Relaxed structures from a DFT study of these cases, among others:
- tricarbonyl(trimethylenemethane)ruthenium adsorbed on a full inhibitor layer of acetic acid (bound by AcOH + OH* → C2H3O2* + H2O; 5.7 per nm²) on wurtzite CoO(0001) with 5.7 bridging OH per nm² (a model of cobalt's native oxide)
- the reaction [C2H3O2]* + Ru(tmm)(CO)3 → [C2H3O2]Ru(tmm)(CO)2* + CO (Ru(tmm)(CO)3 = tricarbonyl(trimethylenemethane)ruthenium) at a full inhibitor layer of acetic acid (bound by AcOH + OH* → C2H3O2* + H2O; 5.7 per nm²) on wurtzite CoO(0001) with 5.7 bridging OH per nm² (a model of cobalt's native oxide)
- the reaction Ru(tmm)(CO)3 → C7H5O3Ru* + H* (by C-H scission; Ru(tmm)(CO)3 = tricarbonyl(trimethylenemethane)ruthenium) at a full inhibitor layer of acetic acid (bound by AcOH + OH* → C2H3O2* + H2O; 5.7 per nm²) on wurtzite CoO(0001) with 5.7 bridging OH per nm² (a model of cobalt's native oxide)
- the reaction Ru(tmm)(CO)3 → Ru(tmm)(CO)2* + CO (Ru(tmm)(CO)3 = tricarbonyl(trimethylenemethane)ruthenium) at a full inhibitor layer of acetic acid (bound by AcOH + OH* → C2H3O2* + H2O; 5.7 per nm²) on wurtzite CoO(0001) with 5.7 bridging OH per nm² (a model of cobalt's native oxide)
- tricarbonyl(trimethylenemethane)ruthenium adsorbed on a full inhibitor layer of acetic acid (bound by AcOH + OH* → C2H3O2* + H2O; 5.7 per nm²), less one molecule per cell, on wurtzite CoO(0001) with 5.7 bridging OH per nm² (a model of cobalt's native oxide)
- the reaction O-H* + Ru(tmm)(CO)3 → O-Ru(CO)3(tmm·H)* (Ru(tmm)(CO)3 = tricarbonyl(trimethylenemethane)ruthenium) at a full inhibitor layer of acetic acid (bound by AcOH + OH* → C2H3O2* + H2O; 5.7 per nm²), less one molecule per cell, on wurtzite CoO(0001) with 5.7 bridging OH per nm² (a model of cobalt's native oxide)
- the reaction Ru(tmm)(CO)3 → C7H5O3Ru* + H* (by C-H scission, and then H2O leaves to the gas; Ru(tmm)(CO)3 = tricarbonyl(trimethylenemethane)ruthenium) at a full inhibitor layer of acetic acid (bound by AcOH + OH* → C2H3O2* + H2O; 5.7 per nm²), less one molecule per cell, on wurtzite CoO(0001) with 5.7 bridging OH per nm² (a model of cobalt's native oxide)
- the reaction Ru(tmm)(CO)3 → Ru(tmm)(CO)2* + CO (Ru(tmm)(CO)3 = tricarbonyl(trimethylenemethane)ruthenium) at a full inhibitor layer of acetic acid (bound by AcOH + OH* → C2H3O2* + H2O; 5.7 per nm²), less one molecule per cell, on wurtzite CoO(0001) with 5.7 bridging OH per nm² (a model of cobalt's native oxide)

They can include metastable forms and reference structures, such as a clean host or a free molecule. Learned potentials proposed many of the starting structures, and made any amorphous part.

A slab (C22Co48H38O66Ru), relaxed in r2SCAN+rVV10 with the first 40 atoms held:
175
Lattice="12.7368 0 0 -6.3684 11.0304 0 0 0 30" pbc="T T F"
H 1.754 0.906 6
H 8.122 0.905 6.001
H 0.161 3.662 6
H 6.529 3.664 6.001
H -1.429 6.42 6.001
H 4.937 6.42 6
H -3.023 9.176 6.001
H 3.343 9.177 6.001
O 1.616 0.841 6.953
O 7.983 0.842 6.953
O 4.662 0.851 7.036
O 11.029 0.853 7.035
O 0.023 3.599 6.952
O 3.07 3.609 7.035
O 6.391 3.6 6.953
O 9.437 3.61 7.036
O -1.568 6.356 6.953
O 1.477 6.366 7.035
O 4.799 6.357 6.953
O 7.845 6.368 7.035
O -3.161 9.113 6.953
O -0.115 9.124 7.035
O 3.206 9.114 6.953
O 6.253 9.125 7.036
Co -0.131 1.685 7.573
Co 6.237 1.686 7.574
Co -1.722 4.443 7.574
Co 4.645 4.444 7.575
Co -3.314 7.199 7.574
Co 3.053 7.201 7.575
Co -4.906 9.958 7.574
Co 1.461 9.959 7.574
Co 3.227 1.888 7.74
Co 9.595 1.89 7.74
Co 1.635 4.645 7.739
Co 8.002 4.647 7.74
Co 0.044 7.403 7.741
Co 6.411 7.405 7.74
Co -1.549 10.16 7.74
Co 4.818 10.162 7.739
O -0.058 1.833 9.536
O 6.347 1.802 9.531
O -1.71 4.632 9.514
O 4.72 4.596 9.537
O 3.116 7.348 9.543
O -3.26 7.371 9.532
O 1.606 10.105 9.514
O -4.766 10.151 9.523
O 3.172 1.82 9.69
O 9.564 1.831 9.702
O 1.558 4.571 9.684
O 7.89 4.587 9.673
O -0.015 7.318 9.676
O 6.298 7.351 9.678
O -1.623 10.082 9.681
O 4.769 10.155 9.687
Co -0.125 3.688 10.124
Co 1.524 0.936 10.245
Co 7.934 0.892 10.22
Co 6.284 3.633 10.209
Co 4.682 6.42 10.243
Co -1.682 6.454 10.206
Co 0.022 9.193 10.235
Co 3.17 9.181 10.225
Co 6.391 9.229 10.244
Co 4.779 0.903 10.319
Co 3.169 3.668 10.324
Co 9.492 3.689 10.32
Co 1.573 6.418 10.348
Co 7.915 6.443 10.296
Co -3.246 9.179 10.274
Co 11.15 0.946 10.426
O -0.245 3.73 12.05
O 6.293 3.526 12.147
O -1.615 6.491 12.141
O 7.987 0.784 12.16
O 1.488 0.979 12.193
O 4.702 6.39 12.203
O 7.866 6.413 12.244
O -3.195 9.131 12.232
O 0.078 9.198 12.168
O 3.317 9.153 12.163
O 6.461 9.248 12.177
O 4.76 0.863 12.278
O 3.128 3.651 12.293
O 9.394 3.676 12.273
O 1.536 6.36 12.329
O 11.138 0.946 12.429
Co 1.426 4.484 12.77
Co 4.779 4.54 12.819
Co -1.752 4.677 12.808
Co 6.28 7.399 12.788
Co -1.551 10.023 12.849
Co 6.421 1.713 12.857
Co 3.148 1.779 12.908
Co 9.456 1.834 12.928
Co -0.03 1.982 12.908
Co 7.775 4.565 12.906
Co -3.234 7.298 12.883
Co 3.155 7.349 12.887
Co -0.04 7.386 12.877
Co 1.711 10.006 12.855
Co 4.871 10.074 12.939
Co -4.712 10.183 12.866
O 0.882 3.222 14.264
O 5.091 4.657 14.725
O -2.04 4.911 14.715
O 6.197 7.703 14.698
O -1.422 9.613 14.748
O 3.14 1.299 14.79
O 6.784 1.612 14.763
O 9.03 1.79 14.825
O 7.338 4.673 14.815
O -3.189 6.848 14.777
O -0.283 7.67 14.797
O 2.9 7.685 14.792
O 1.954 9.73 14.776
O 5.233 9.734 14.842
O -4.433 10.427 14.776
H 2.713 4.759 15.153
C 6.191 4.722 15.348
C -2.685 5.82 15.317
C -0.885 8.641 15.35
C 5.853 8.742 15.331
C 2.607 0.301 15.36
C 7.897 1.623 15.366
C 2.458 8.725 15.361
C 1.043 3.47 15.536
H 1.257 5.569 15.764
C 1.878 4.67 15.85
O 0.503 2.761 16.39
C 2.747 0.205 16.845
C 6.102 4.833 16.841
C -2.866 5.636 16.791
C -1.003 8.629 16.845
C 6.203 8.752 16.789
C 7.872 1.453 16.856
H 2.266 4.612 16.864
H 9.343 4.695 16.943
H 7.232 8.41 16.897
C 2.559 8.789 16.857
H 5.223 5.415 17.114
H -2.046 8.423 17.092
H 3.44 9.386 17.104
H 3.678 0.665 17.17
H 8.665 0.773 17.164
H 6.9 1.096 17.188
H -3.43 6.456 17.228
H -0.77 9.617 17.242
H 6.082 9.737 17.225
H -3.684 10.2 17.17
H 1.92 0.761 17.298
H 8.08 2.418 17.325
H 5.971 3.83 17.253
H 7.004 5.274 17.257
H -1.892 5.537 17.273
H 2.67 7.795 17.285
H -0.373 7.868 17.297
H 5.562 8.039 17.312
H 1.693 9.293 17.279
H 10.523 2.517 17.551
H 11.996 0.592 17.802
C 10.857 2.867 18.522
Ru 0.358 3.062 18.569
C 0.434 4.922 18.735
C -0.418 0.958 18.771
O 0.439 6.065 18.921
C 2.158 2.798 19.04
H 10.326 3.706 18.953
H 0.179 0.292 19.382
C 11.54 1.973 19.394
O 3.24 2.636 19.407
C -0.532 2.631 20.496
H -1.028 3.472 20.966
H 0.087 2.033 21.154

A slab (C21Co48H36O66Ru), relaxed in r2SCAN+rVV10 with the first 40 atoms held:
172
Lattice="12.7368 0 0 -6.3684 11.0304 0 0 0 30" pbc="T T F"
H 1.754 0.906 6
H 8.122 0.905 6.001
H 0.161 3.662 6
H 6.529 3.664 6.001
H -1.429 6.42 6.001
H 4.937 6.42 6
H -3.023 9.176 6.001
H 3.343 9.177 6.001
O 1.616 0.841 6.953
O 7.983 0.842 6.953
O 4.662 0.851 7.036
O 11.029 0.853 7.035
O 0.023 3.599 6.952
O 3.07 3.609 7.035
O 6.391 3.6 6.953
O 9.437 3.61 7.036
O -1.568 6.356 6.953
O 1.477 6.366 7.035
O 4.799 6.357 6.953
O 7.845 6.368 7.035
O -3.161 9.113 6.953
O -0.115 9.124 7.035
O 3.206 9.114 6.953
O 6.253 9.125 7.036
Co -0.131 1.685 7.573
Co 6.237 1.686 7.574
Co -1.722 4.443 7.574
Co 4.645 4.444 7.575
Co -3.314 7.199 7.574
Co 3.053 7.201 7.575
Co -4.906 9.958 7.574
Co 1.461 9.959 7.574
Co 3.227 1.888 7.74
Co 9.595 1.89 7.74
Co 1.635 4.645 7.739
Co 8.002 4.647 7.74
Co 0.044 7.403 7.741
Co 6.411 7.405 7.74
Co -1.549 10.16 7.74
Co 4.818 10.162 7.739
O -0.051 1.848 9.532
O 6.34 1.787 9.521
O -1.675 4.6 9.531
O 4.717 4.609 9.542
O 3.122 7.335 9.541
O -3.238 7.362 9.531
O -4.755 10.144 9.52
O 1.595 10.097 9.514
O 9.529 1.847 9.691
O 3.193 1.857 9.7
O 1.58 4.561 9.7
O 7.882 4.592 9.667
O -0.019 7.311 9.676
O 6.284 7.351 9.675
O -1.629 10.086 9.683
O 4.768 10.138 9.677
Co 1.543 0.944 10.2
Co 7.918 0.884 10.222
Co 6.274 3.623 10.189
Co -0.09 3.683 10.2
Co -1.671 6.429 10.215
Co 0.01 9.186 10.234
Co 3.161 9.168 10.204
Co 6.398 9.225 10.235
Co 4.781 0.904 10.332
Co 11.131 0.95 10.349
Co 9.486 3.704 10.319
Co 1.574 6.413 10.347
Co 4.682 6.419 10.277
Co 7.912 6.455 10.268
Co -3.238 9.167 10.281
Co 3.191 3.694 10.391
O 1.538 0.965 12.145
O 6.286 3.437 12.099
O -0.122 3.697 12.147
O 3.288 9.142 12.141
O 7.978 0.767 12.159
O -1.607 6.435 12.158
O 4.693 6.413 12.246
O 7.868 6.463 12.207
O -3.187 9.099 12.243
O 0.05 9.188 12.171
O 6.457 9.257 12.168
O 4.749 0.848 12.294
O 11.076 0.946 12.321
O 9.378 3.731 12.276
O 1.537 6.388 12.318
O 3.225 3.715 12.387
Co -1.691 4.62 12.824
Co 7.731 4.607 12.849
Co 6.278 7.42 12.827
Co 1.69 9.992 12.837
Co 4.837 10.099 12.845
Co -4.702 10.175 12.84
Co 6.418 1.684 12.882
Co 3.154 1.816 12.872
Co -0.03 1.878 12.856
Co 9.44 1.866 12.865
Co 1.508 4.521 12.889
Co 4.898 4.587 12.933
Co -3.218 7.265 12.882
Co -0.048 7.375 12.877
Co 3.135 7.359 12.903
Co -1.564 10.018 12.868
O 6.357 4.92 14.212
O -2.11 4.759 14.732
O -3.359 6.635 14.741
O 3.071 1.346 14.763
O 6.803 1.535 14.795
O 9.031 1.872 14.767
O 0.036 2.226 14.769
O 1.062 4.234 14.771
H 6.37 5.684 14.805
O -0.387 7.632 14.785
O 2.922 7.687 14.826
O 6.226 7.86 14.751
O -1.494 9.595 14.777
O 1.914 9.703 14.759
O 5.17 9.85 14.758
O -4.439 10.436 14.761
C 2.554 0.342 15.334
C 7.941 1.59 15.344
C 0.419 3.296 15.327
C -2.909 5.574 15.272
C 5.847 8.935 15.308
C -1.007 8.579 15.35
C 2.456 8.734 15.366
H 3.211 4.826 15.809
H 3.626 3.072 16.177
C 3.792 4.12 16.392
H 8.302 4.813 16.501
C 9.305 5.23 16.64
H 4.582 6.622 16.628
C 2.674 0.293 16.83
C 8.02 1.341 16.823
C 0.112 3.461 16.786
C -1.226 8.477 16.833
C 6.207 9.129 16.754
C 5.047 4.539 16.92
C 2.559 8.861 16.858
H -0.242 4.475 16.966
H -2.285 8.262 16.993
H 7.143 8.62 16.972
H 6.279 10.191 16.975
H 3.627 0.719 17.14
H 8.981 0.896 17.069
H -0.623 2.727 17.111
H 9.93 4.483 17.122
H 3.203 9.713 17.081
H 7.198 0.709 17.151
H -3.797 10.306 17.199
H 1.876 0.901 17.262
H 7.951 2.3 17.339
C 5.116 5.924 17.262
H -3.529 6.123 17.256
H -0.625 7.683 17.27
H 2.968 7.962 17.308
H 1.577 9.073 17.28
H -1.015 9.434 17.311
H 1.038 3.336 17.352
H 5.425 8.697 17.382
H 5.533 2.585 17.713
H 6.003 6.297 17.76
C 5.65 3.65 17.863
H 6.546 3.967 18.384
Ru 3.797 4.669 18.585
C 2.194 5.71 18.582
O 1.212 6.302 18.584
C 2.984 3.095 19.292
O 2.52 2.134 19.711
C 4.499 5.32 20.24
O 4.955 5.73 21.207

A slab (C21Co48H36O66Ru), relaxed in r2SCAN+rVV10 with the first 40 atoms held:
172
Lattice="12.7368 0 0 -6.3684 11.0304 0 0 0 30" pbc="T T F"
H 1.754 0.906 6
H 8.122 0.905 6.001
H 0.161 3.662 6
H 6.529 3.664 6.001
H -1.429 6.42 6.001
H 4.937 6.42 6
H -3.023 9.176 6.001
H 3.343 9.177 6.001
O 1.616 0.841 6.953
O 7.983 0.842 6.953
O 4.662 0.851 7.036
O 11.029 0.853 7.035
O 0.023 3.599 6.952
O 3.07 3.609 7.035
O 6.391 3.6 6.953
O 9.437 3.61 7.036
O -1.568 6.356 6.953
O 1.477 6.366 7.035
O 4.799 6.357 6.953
O 7.845 6.368 7.035
O -3.161 9.113 6.953
O -0.115 9.124 7.035
O 3.206 9.114 6.953
O 6.253 9.125 7.036
Co -0.131 1.685 7.573
Co 6.237 1.686 7.574
Co -1.722 4.443 7.574
Co 4.645 4.444 7.575
Co -3.314 7.199 7.574
Co 3.053 7.201 7.575
Co -4.906 9.958 7.574
Co 1.461 9.959 7.574
Co 3.227 1.888 7.74
Co 9.595 1.89 7.74
Co 1.635 4.645 7.739
Co 8.002 4.647 7.74
Co 0.044 7.403 7.741
Co 6.411 7.405 7.74
Co -1.549 10.16 7.74
Co 4.818 10.162 7.739
O -0.055 1.844 9.536
O 6.333 1.782 9.52
O -1.67 4.597 9.533
O 4.718 4.61 9.538
O 3.123 7.343 9.54
O -3.239 7.359 9.53
O -4.755 10.143 9.522
O 1.593 10.101 9.513
O 9.536 1.85 9.692
O 3.186 1.852 9.697
O 1.586 4.562 9.699
O 7.894 4.59 9.668
O -0.018 7.315 9.675
O 6.287 7.348 9.677
O -1.631 10.083 9.683
O 4.771 10.146 9.679
Co 1.54 0.943 10.209
Co 7.92 0.891 10.214
Co 6.279 3.625 10.173
Co -0.083 3.682 10.199
Co -1.669 6.429 10.211
Co 0.01 9.189 10.236
Co 3.163 9.177 10.202
Co 6.396 9.224 10.234
Co 4.772 0.902 10.334
Co 9.494 3.702 10.332
Co 1.576 6.415 10.341
Co 4.679 6.419 10.272
Co 7.914 6.451 10.272
Co -3.24 9.163 10.282
Co 11.129 0.953 10.369
Co 3.195 3.687 10.388
O 7.984 0.788 12.15
O 6.297 3.441 12.078
O -0.097 3.701 12.148
O 3.288 9.165 12.139
O 1.533 0.963 12.155
O -1.602 6.44 12.152
O 4.677 6.406 12.241
O 7.87 6.453 12.212
O -3.193 9.083 12.245
O 0.05 9.194 12.173
O 6.451 9.248 12.169
O 4.722 0.838 12.295
O 11.07 0.952 12.348
O 9.397 3.73 12.293
O 1.535 6.389 12.312
O 3.243 3.694 12.377
Co 6.398 1.682 12.841
Co -1.67 4.622 12.814
Co 6.27 7.405 12.807
Co 1.686 10.016 12.829
Co -4.705 10.167 12.832
Co 3.141 1.808 12.914
Co -0.029 1.888 12.866
Co 9.433 1.868 12.906
Co 1.539 4.522 12.877
Co 4.905 4.578 12.925
Co 7.742 4.595 12.858
Co -3.216 7.248 12.89
Co -0.045 7.378 12.876
Co 3.129 7.378 12.887
Co -1.573 10.008 12.868
Co 4.843 10.102 12.86
O 6.357 4.886 14.206
O -1.954 4.804 14.741
O 6.173 7.787 14.737
O -4.434 10.412 14.75
O 3.038 1.346 14.813
O 6.726 1.545 14.756
O 8.947 1.93 14.797
O 0.053 2.253 14.777
O 1.245 4.168 14.775
H 6.372 5.641 14.808
O -3.293 6.617 14.757
O -0.364 7.647 14.791
O 2.837 7.757 14.783
O -1.492 9.599 14.781
O 1.874 9.792 14.763
O 5.187 9.813 14.771
C 2.551 0.309 15.349
C 7.84 1.646 15.343
C 0.548 3.272 15.338
C -2.718 5.632 15.311
C 2.371 8.786 15.35
C 5.816 8.863 15.312
C -0.975 8.601 15.357
H 3.089 5.113 16.16
H 4.349 6.443 16.23
C 4.027 5.468 16.572
C 2.704 0.182 16.839
C 7.848 1.454 16.833
C 0.326 3.427 16.813
C -2.974 5.401 16.775
C -1.14 8.524 16.849
C 2.434 8.836 16.849
C 6.152 8.978 16.77
H 9.397 4.381 16.906
H 7.177 8.643 16.923
C 5.012 4.52 16.983
H 3.683 0.549 17.139
H 7.034 0.796 17.13
H -0.527 2.836 17.14
H 3.581 2.915 17.116
H 0.188 4.479 17.053
H -2.176 8.243 17.055
H 3.34 9.38 17.13
H 6.023 9.999 17.121
H 8.809 1.065 17.161
H 9.043 6.115 17.169
H -3.799 10.181 17.153
H 1.943 0.797 17.326
H 7.688 2.427 17.304
H 1.22 3.088 17.342
H -2.034 5.478 17.324
H 6.503 6.049 17.345
H -0.476 7.779 17.282
H 2.484 7.833 17.269
H 5.498 8.316 17.339
H 1.586 9.387 17.25
H -0.972 9.503 17.298
C 4.492 3.315 17.541
C 6.139 5.078 17.662
H 5.179 2.595 17.968
H 6.876 4.415 18.098
Ru 4.217 5.158 18.806
C 2.367 4.993 19.253
C 4.333 6.974 19.379
O 1.26 4.926 19.542
O 4.412 8.064 19.727
C 4.892 4.382 20.417
O 5.329 3.892 21.354

A slab (C14Co48H30O63), relaxed in r2SCAN+rVV10 with the first 40 atoms held:
155
Lattice="12.7368 0 0 -6.3684 11.0304 0 0 0 25" pbc="T T F"
H 1.754 0.906 6.001
H 8.122 0.905 6.001
H 0.161 3.662 6
H 6.529 3.664 6.001
H -1.429 6.42 6.001
H 4.937 6.42 6.001
H -3.023 9.176 6.001
H 3.343 9.177 6.001
O 1.616 0.841 6.953
O 7.983 0.842 6.953
O 4.662 0.851 7.036
O 11.029 0.853 7.035
O 0.023 3.599 6.952
O 3.07 3.609 7.035
O 6.391 3.6 6.953
O 9.437 3.61 7.036
O -1.568 6.356 6.953
O 1.477 6.366 7.035
O 4.799 6.357 6.953
O 7.845 6.368 7.035
O -3.161 9.113 6.953
O -0.115 9.124 7.035
O 3.206 9.114 6.953
O 6.253 9.125 7.036
Co -0.131 1.685 7.573
Co 6.237 1.686 7.574
Co -1.722 4.443 7.574
Co 4.645 4.444 7.574
Co -3.314 7.199 7.574
Co 3.053 7.201 7.574
Co -4.906 9.958 7.574
Co 1.461 9.959 7.574
Co 3.227 1.888 7.74
Co 9.595 1.89 7.74
Co 1.635 4.645 7.739
Co 8.002 4.647 7.74
Co 0.044 7.403 7.741
Co 6.411 7.405 7.739
Co -1.549 10.16 7.74
Co 4.818 10.162 7.739
O -0.057 1.845 9.537
O 6.341 1.78 9.52
O -1.675 4.595 9.536
O 4.722 4.609 9.536
O 3.123 7.345 9.539
O -3.24 7.36 9.53
O -4.755 10.146 9.522
O 1.594 10.096 9.514
O 9.539 1.848 9.695
O 3.184 1.853 9.696
O 1.58 4.563 9.698
O 7.894 4.586 9.668
O -0.025 7.314 9.674
O 6.289 7.355 9.676
O -1.631 10.08 9.683
O 4.769 10.149 9.681
Co 1.537 0.945 10.212
Co 7.926 0.886 10.216
Co 6.28 3.623 10.174
Co -0.088 3.681 10.202
Co -1.673 6.426 10.213
Co 0.01 9.187 10.236
Co 3.165 9.178 10.208
Co 6.397 9.233 10.234
Co 4.774 0.902 10.322
Co 9.491 3.699 10.34
Co 1.573 6.418 10.335
Co 4.681 6.421 10.262
Co 7.914 6.449 10.267
Co -3.243 9.165 10.283
Co 11.132 0.954 10.381
Co 3.193 3.691 10.38
O 6.295 3.433 12.079
O 3.296 9.159 12.146
O 7.994 0.77 12.152
O 1.527 0.968 12.158
O -0.105 3.702 12.152
O -1.609 6.434 12.155
O 4.685 6.404 12.228
O 7.867 6.445 12.205
O -3.199 9.087 12.247
O 0.05 9.193 12.175
O 6.456 9.262 12.17
O 4.728 0.837 12.281
O 9.383 3.724 12.301
O 1.533 6.399 12.302
O 11.082 0.954 12.362
O 3.238 3.706 12.366
Co 6.409 1.669 12.831
Co -1.679 4.617 12.818
Co 6.272 7.416 12.78
Co 1.692 9.998 12.841
Co -4.7 10.177 12.847
Co 3.148 1.817 12.884
Co -0.025 1.897 12.891
Co 9.435 1.86 12.912
Co 1.534 4.532 12.871
Co 4.904 4.578 12.916
Co 7.725 4.595 12.865
Co -3.223 7.249 12.885
Co -0.05 7.377 12.874
Co 3.134 7.367 12.88
Co -1.575 10.013 12.859
Co 4.848 10.102 12.876
O 6.337 4.884 14.228
O 6.738 1.536 14.746
O -2.031 4.766 14.739
O -3.343 6.598 14.742
O 6.18 7.762 14.713
O 3.037 1.385 14.783
O 8.963 1.891 14.808
O 0.084 2.288 14.802
O 1.223 4.235 14.771
H 6.344 5.69 14.761
O -0.397 7.639 14.785
O 2.872 7.685 14.791
O -1.519 9.595 14.769
O 1.886 9.712 14.769
O 5.165 9.771 14.788
O -4.465 10.466 14.766
C 2.497 0.392 15.346
C 7.845 1.636 15.345
C 0.566 3.322 15.349
C -2.845 5.563 15.281
C -1.027 8.584 15.343
C 5.786 8.807 15.315
C 2.388 8.707 15.353
H 8.382 4.906 16.593
C 9.421 5.235 16.671
C 2.534 0.358 16.847
C 7.823 1.478 16.84
C 0.365 3.487 16.829
C -1.253 8.488 16.827
C 6.081 8.871 16.786
H 7.135 8.638 16.937
C 2.431 8.755 16.854
H -0.018 4.49 17.019
H -2.314 8.28 16.983
H 7.05 0.766 17.124
H 10.016 4.435 17.105
H 3.244 9.425 17.142
H 1.582 0.747 17.217
H 3.341 0.981 17.224
H 8.799 1.168 17.206
H -0.321 2.736 17.214
H 1.507 9.177 17.244
H 5.848 9.854 17.188
H -3.732 10.364 17.199
H 7.57 2.443 17.285
H 1.332 3.405 17.328
H -3.302 6.122 17.304
H -0.659 7.691 17.268
H 2.611 7.765 17.268
H 5.495 8.107 17.301
H -1.036 9.445 17.3

A slab (C14Co48H30O63), relaxed in r2SCAN+rVV10 with the first 40 atoms held:
155
Lattice="12.7368 0 0 -6.3684 11.0304 0 0 0 25" pbc="T T F"
H 1.754 0.906 6.001
H 8.122 0.905 6.001
H 0.161 3.662 6
H 6.529 3.664 6.001
H -1.429 6.42 6.001
H 4.937 6.42 6.001
H -3.023 9.176 6.001
H 3.343 9.177 6.001
O 1.616 0.841 6.953
O 7.983 0.842 6.953
O 4.662 0.851 7.036
O 11.029 0.853 7.035
O 0.023 3.599 6.952
O 3.07 3.609 7.035
O 6.391 3.6 6.953
O 9.437 3.61 7.036
O -1.568 6.356 6.953
O 1.477 6.366 7.035
O 4.799 6.357 6.953
O 7.845 6.368 7.035
O -3.161 9.113 6.953
O -0.115 9.124 7.035
O 3.206 9.114 6.953
O 6.253 9.125 7.036
Co -0.131 1.685 7.573
Co 6.237 1.686 7.574
Co -1.722 4.443 7.574
Co 4.645 4.444 7.574
Co -3.314 7.199 7.574
Co 3.053 7.201 7.574
Co -4.906 9.958 7.574
Co 1.461 9.959 7.574
Co 3.227 1.888 7.74
Co 9.595 1.89 7.74
Co 1.635 4.645 7.739
Co 8.002 4.647 7.74
Co 0.044 7.403 7.741
Co 6.411 7.405 7.739
Co -1.549 10.16 7.74
Co 4.818 10.162 7.739
O -0.057 1.842 9.537
O 6.341 1.778 9.519
O -1.673 4.593 9.535
O 4.723 4.608 9.536
O 3.125 7.343 9.539
O -3.24 7.357 9.531
O -4.755 10.143 9.522
O 1.595 10.094 9.514
O 9.541 1.847 9.695
O 3.183 1.85 9.696
O 1.582 4.562 9.698
O 7.897 4.585 9.668
O -0.022 7.313 9.674
O 6.291 7.351 9.677
O -1.631 10.077 9.683
O 4.77 10.147 9.681
Co 1.536 0.942 10.212
Co 7.927 0.884 10.214
Co 6.282 3.621 10.172
Co -0.086 3.679 10.2
Co -1.671 6.425 10.21
Co 0.011 9.186 10.238
Co 3.166 9.176 10.208
Co 6.397 9.229 10.235
Co 4.773 0.899 10.32
Co 9.493 3.697 10.34
Co 1.576 6.417 10.336
Co 4.682 6.419 10.265
Co 7.915 6.446 10.271
Co -3.242 9.162 10.282
Co 11.132 0.952 10.383
Co 3.195 3.689 10.377
O 6.297 3.432 12.076
O -0.102 3.699 12.148
O 3.297 9.157 12.147
O 7.995 0.771 12.151
O 1.526 0.966 12.158
O -1.605 6.435 12.152
O 4.684 6.403 12.232
O 7.868 6.441 12.21
O -3.2 9.082 12.246
O 0.051 9.192 12.176
O 6.456 9.256 12.171
O 4.724 0.832 12.279
O 9.387 3.722 12.302
O 1.535 6.398 12.304
O 11.08 0.952 12.365
O 3.241 3.702 12.363
Co 6.405 1.666 12.822
Co -1.677 4.616 12.813
Co 6.272 7.411 12.788
Co 1.693 9.999 12.838
Co -4.701 10.173 12.844
Co 3.147 1.814 12.884
Co -0.026 1.895 12.892
Co 9.434 1.859 12.916
Co 1.536 4.529 12.864
Co 4.905 4.576 12.915
Co 7.729 4.59 12.87
Co -3.22 7.245 12.883
Co -0.05 7.376 12.876
Co 3.134 7.368 12.888
Co -1.577 10.009 12.86
Co 4.849 10.099 12.877
O 6.337 4.876 14.225
O 6.723 1.532 14.738
O -1.973 4.797 14.739
O -3.308 6.613 14.749
O 6.186 7.763 14.72
O 3.036 1.387 14.785
O 8.941 1.928 14.809
O 0.079 2.29 14.802
O 1.232 4.228 14.763
H 6.348 5.671 14.774
O -0.381 7.648 14.79
O 2.876 7.701 14.799
O -1.508 9.601 14.772
O 1.896 9.731 14.767
O 5.173 9.773 14.79
O -4.461 10.465 14.762
C 2.499 0.391 15.344
C 7.823 1.664 15.342
C 0.567 3.324 15.344
C -2.75 5.617 15.301
C -0.997 8.601 15.349
C 5.795 8.811 15.318
C 2.401 8.731 15.356
C 2.54 0.339 16.846
C 7.792 1.54 16.84
C 0.373 3.481 16.826
C -3.042 5.369 16.756
C -1.181 8.524 16.841
C 6.102 8.883 16.787
H 9.408 4.324 16.881
H 7.172 8.724 16.919
C 2.466 8.798 16.856
H -2.217 8.233 17.031
H 6.998 0.859 17.14
H 0.277 4.537 17.072
H 8.911 6.029 17.119
H 3.33 9.41 17.122
H 1.541 0.57 17.224
H 3.254 1.06 17.237
H 8.758 1.211 17.217
H -0.496 2.919 17.159
H 5.812 9.846 17.201
H -3.575 10.363 17.172
H 7.567 2.524 17.26
H 1.264 3.1 17.332
H -2.129 5.525 17.334
H -0.517 7.785 17.281
H 2.585 7.805 17.284
H 5.579 8.077 17.304
H 1.58 9.291 17.251
H -1.026 9.505 17.288
